Relaxed point defects in Li7NbO6 (R3)

Each is one defect in a periodic cell, named by the atoms that it adds and removes. Nearby atoms may have rearranged, and its site needn't be the most stable one. Unless it was free, the lattice is the bulk crystal's, which may come from another functional.

One O vacancy (Li56Nb8O47), relaxed in r2SCAN:
111
Lattice="5.5161 9.5541 0 0 -19.1082 0 0 6.3694 -9.7171" pbc="T T T"
Li 2.756 -7.953 -9.706
Li 5.506 6.395 -9.705
Li 5.497 15.881 -9.707
Nb 0.044 -9.608 -9.52
Nb 2.74 -4.784 -9.489
Nb 2.745 4.796 -9.498
Nb 5.493 9.563 -9.491
O 0.685 -10.954 -8.27
O 0.833 -8.213 -8.319
O 3.493 -6.205 -8.322
O 1.143 -4.728 -8.319
O 3.596 -3.449 -8.302
O 0.739 -1.408 -8.327
O 0.811 1.361 -8.309
O 3.511 3.394 -8.331
O 1.139 4.839 -8.33
O 3.573 6.158 -8.318
O 3.892 9.602 -8.312
Li 2.124 -0.021 -7.855
Li 4.515 1.886 -7.889
Li 2.113 -9.562 -7.785
Li 1.65 -6.614 -7.833
Li 4.867 -4.838 -7.829
Li 1.729 -2.907 -7.84
Li 1.665 2.944 -7.847
Li 4.867 4.772 -7.833
Li 1.695 6.638 -7.813
Li 4.409 7.74 -7.826
Li 4.456 11.4 -7.817
Li 4.44 -1.922 -7.749
Li 0.825 -1.298 -6.351
Li 3.585 3.475 -6.358
Li 0.807 -10.843 -6.29
Li 0.683 -8.187 -6.347
Li 3.576 -6.087 -6.335
Li 1.192 -4.853 -6.343
Li 3.438 -3.437 -6.301
Li 0.696 1.372 -6.339
Li 1.199 4.704 -6.343
Li 3.448 6.155 -6.331
Li 3.961 9.481 -6.315
Li 3.983 -0.093 -6.221
O 4.374 1.763 -5.853
O 2.068 -9.461 -5.821
O 1.78 -6.632 -5.834
O 4.834 -4.697 -5.831
O 1.615 -3.023 -5.84
O 4.525 -1.876 -5.801
O 2.078 0.098 -5.849
O 1.785 2.929 -5.847
O 4.827 4.876 -5.84
O 1.614 6.536 -5.834
O 4.542 7.703 -5.836
O 4.374 11.313 -5.826
Li 2.744 -11.152 -4.831
Li 5.509 -6.379 -4.844
Li 2.712 -1.609 -4.844
Li 5.491 3.188 -4.841
Nb 2.749 1.607 -4.651
Nb 2.735 -7.956 -4.626
Nb 5.505 -3.204 -4.619
Nb 5.502 6.371 -4.639
O 0.746 -14.152 -3.455
O 0.83 -11.38 -3.459
O 3.5 -9.37 -3.454
O 1.14 -7.91 -3.454
O 0.74 -4.59 -3.46
O 0.838 -1.821 -3.471
O 3.505 0.19 -3.476
O 1.142 1.657 -3.464
O 3.598 2.962 -3.47
O 3.903 6.427 -3.463
O 3.578 -6.608 -3.444
O 3.907 -3.153 -3.444
Li 2.113 -12.767 -2.96
Li 1.653 -9.785 -2.967
Li 4.865 -7.993 -2.977
Li 1.705 -6.1 -2.96
Li 2.114 -3.221 -2.967
Li 4.464 -1.327 -2.986
Li 1.656 -0.223 -2.993
Li 4.867 1.567 -2.972
Li 1.729 3.467 -2.988
Li 4.412 4.556 -2.973
Li 4.469 8.23 -2.974
Li 4.416 -5.027 -2.947
Li 0.816 -14.029 -1.464
Li 0.693 -11.351 -1.474
Li 3.57 -9.268 -1.474
Li 1.2 -8.025 -1.469
Li 0.812 -4.475 -1.472
Li 3.973 -3.248 -1.476
Li 0.703 -1.806 -1.491
Li 3.583 0.299 -1.49
Li 1.236 1.531 -1.517
Li 3.472 2.986 -1.496
Li 3.96 6.305 -1.477
Li 3.443 -6.582 -1.436
O 2.07 -12.634 -0.98
O 1.785 -9.807 -0.969
O 1.611 -6.187 -0.97
O 4.541 -5.051 -0.972
O 2.073 -3.078 -0.982
O 4.376 -1.408 -0.982
O 1.782 -0.245 -0.989
O 4.826 1.696 -0.983
O 1.658 3.406 -1.024
O 4.542 4.528 -0.977
O 4.379 8.131 -0.979
O 4.832 -7.873 -0.946
Li 2.772 -4.728 -0.053

One Nb vacancy (Li56Nb7O48, net moment 1 μB), relaxed in r2SCAN:
111
Lattice="5.5161 9.5541 0 0 -19.1082 0 0 6.3694 -9.7171" pbc="T T T"
Li 2.736 1.532 -9.673
Li 0.142 6.083 -9.699
Li 5.49 6.137 -9.708
Nb 2.749 -4.811 -9.495
Nb 5.463 -0.068 -9.478
Nb 2.688 4.706 -9.509
Nb 5.506 9.528 -9.512
Li 5.407 12.86 -9.441
Li 2.447 7.469 -9.099
O 0.985 4.618 -8.549
O 3.548 -6.277 -8.387
O 0.715 1.464 -8.366
O 3.83 9.456 -8.387
O 0.802 -10.998 -8.309
O 0.828 -8.209 -8.324
O 1.145 -4.77 -8.326
O 3.556 -3.43 -8.344
O 0.795 -1.326 -8.291
O 3.864 0.018 -8.321
O 3.615 6.12 -8.35
O 3.454 3.388 -8.229
Li 1.742 -2.895 -7.857
Li 4.489 1.884 -7.902
Li 2.037 -9.552 -7.782
Li 1.667 -6.644 -7.829
Li 4.404 -1.834 -7.785
Li 2.047 0.085 -7.793
Li 4.858 4.692 -7.848
Li 4.556 7.649 -7.821
Li 4.359 11.255 -7.782
Li 4.919 -4.6 -7.576
Li 1.651 3.026 -7.643
Li 3.87 -0.001 -6.464
Li 3.471 6.131 -6.455
Li 0.811 -11.03 -6.366
Li 0.661 -8.227 -6.383
Li 1.273 -4.864 -6.374
Li 3.873 9.375 -6.423
Li 3.632 -6.129 -6.33
Li 3.456 -3.278 -6.268
Li 0.808 -1.222 -6.312
Li 3.58 3.48 -6.309
Li 0.578 1.522 -6.108
O 1.613 -3.011 -5.922
O 2.009 0.206 -5.864
O 4.535 7.664 -5.902
O 4.261 11.163 -5.888
O 2.003 -9.519 -5.845
O 1.759 -6.682 -5.837
O 4.58 -4.65 -5.756
O 4.438 -1.634 -5.833
O 4.394 1.741 -5.825
O 4.853 4.859 -5.843
O 1.842 2.967 -5.736
Li 0.748 4.362 -5.34
O 1.568 -12.176 -4.941
Li 5.207 -3.048 -4.902
Li 2.677 -1.371 -4.911
Li 5.496 3.146 -4.942
Nb 2.71 -8.043 -4.68
Nb 0.052 -3.183 -4.699
Nb 2.747 1.595 -4.609
Li 3.15 8.078 -4.627
Li 5.095 -0.554 -4.415
Li 4.277 -5.15 -4.008
O 1.098 -11.354 -3.869
O 0.95 -1.747 -3.677
O 3.577 -9.441 -3.476
O 1.087 -8.098 -3.467
O 3.451 -6.675 -3.468
O 0.822 -4.546 -3.461
O 3.599 0.155 -3.526
O 3.999 6.475 -3.474
O 0.687 -14.191 -3.394
O 1.214 1.529 -3.393
O 3.576 2.986 -3.423
Li 2.147 -12.84 -3.172
Li 4.886 -7.969 -3.113
Li 1.657 -6.196 -3.004
O 5.271 -3.663 -2.979
Li 4.465 4.568 -2.992
Li 1.838 -9.825 -2.893
Li 4.847 1.623 -2.911
Li 1.644 3.326 -2.881
Li 1.747 -0.291 -2.837
Li 4.774 8.215 -2.803
Li 1.836 -3.009 -2.74
Li 0.6 -11.528 -1.562
Li 3.512 -6.507 -1.585
Li 3.762 0.04 -1.634
Li 3.874 6.32 -1.605
Li 1.196 -8.115 -1.461
Li 0.879 -4.57 -1.534
Li 1.153 1.492 -1.507
Li 3.442 2.973 -1.474
Li 0.76 -14.042 -1.384
Li 3.648 -9.269 -1.437
Li 4.05 -3.394 -1.373
O 2.058 -12.676 -1.043
O 1.764 -9.898 -1.015
O 4.835 -7.864 -1.013
O 1.595 -6.257 -0.994
O 2.146 -3.201 -0.969
O 4.816 1.664 -0.961
O 1.62 3.301 -0.964
O 4.58 4.585 -0.971
O 4.385 -1.591 -0.911
O 1.971 -0.106 -0.871
O 4.38 8.034 -0.917
O 4.527 -5.075 -0.809
Li 2.71 -14.317 -0.022
